Relaxed crystal structures

HgNbO3 (P-1), relaxed in r2SCAN+rVV10:
{"group": "P-1", "cell": {"a": 3.849, "b": 4.02, "c": 9.829, "alpha": 88.2, "beta": 77.86, "gamma": 89.67}, "sites": [["Hg", "2i", 0.1527, 0.1872, 0.0712], ["Nb", "2i", 0.3257, 0.589, 0.3631], ["O", "2i", 0.202, 0.4809, 0.5878], ["O", "2i", 0.3287, 0.0343, 0.3621], ["O", "2i", 0.4041, 0.5408, 0.1694]]}

NaBiO3 (C2/m), relaxed in r2SCAN+rVV10:
{"group": "C2/m", "cell": {"a": 5.559, "b": 9.795, "c": 11.002, "beta": 98.51}, "sites": [["Na", "4g", 0, 0.3566, 0], ["Na", "4i", 0.742, 0, 0.4303], ["Bi", "8j", 0.6984, 0.3345, 0.2488], ["O", "4i", 0.3013, 0, 0.143], ["O", "8j", 0.8589, 0.1953, 0.1363], ["O", "4i", 0.1109, 0, 0.3591], ["O", "8j", 0.541, 0.191, 0.3561]]}

LiBiO3 (C2/m), relaxed in r2SCAN+rVV10:
{"group": "C2/m", "cell": {"a": 5.451, "b": 9.732, "c": 9.806, "beta": 101.91}, "sites": [["Li", "4g", 0, 0.3492, 0], ["Li", "4i", 0.775, 0, 0.4171], ["Bi", "8j", 0.7326, 0.3355, 0.2579], ["O", "4i", 0.3297, 0, 0.1386], ["O", "8j", 0.8787, 0.1987, 0.1278], ["O", "4i", 0.1219, 0, 0.3755], ["O", "8j", 0.6032, 0.1771, 0.3726]]}

HgSbO3 (P-1), relaxed in r2SCAN:
{"group": "P-1", "cell": {"a": 3.939, "b": 3.839, "c": 10.157, "alpha": 87.09, "beta": 80.31, "gamma": 89.66}, "sites": [["Hg", "2i", 0.15, 0.1731, 0.078], ["Sb", "2i", 0.3078, 0.5182, 0.3698], ["O", "2i", 0.2161, 0.4897, 0.5781], ["O", "2i", 0.3055, 0.0179, 0.3676], ["O", "2i", 0.3833, 0.5498, 0.1784]]}
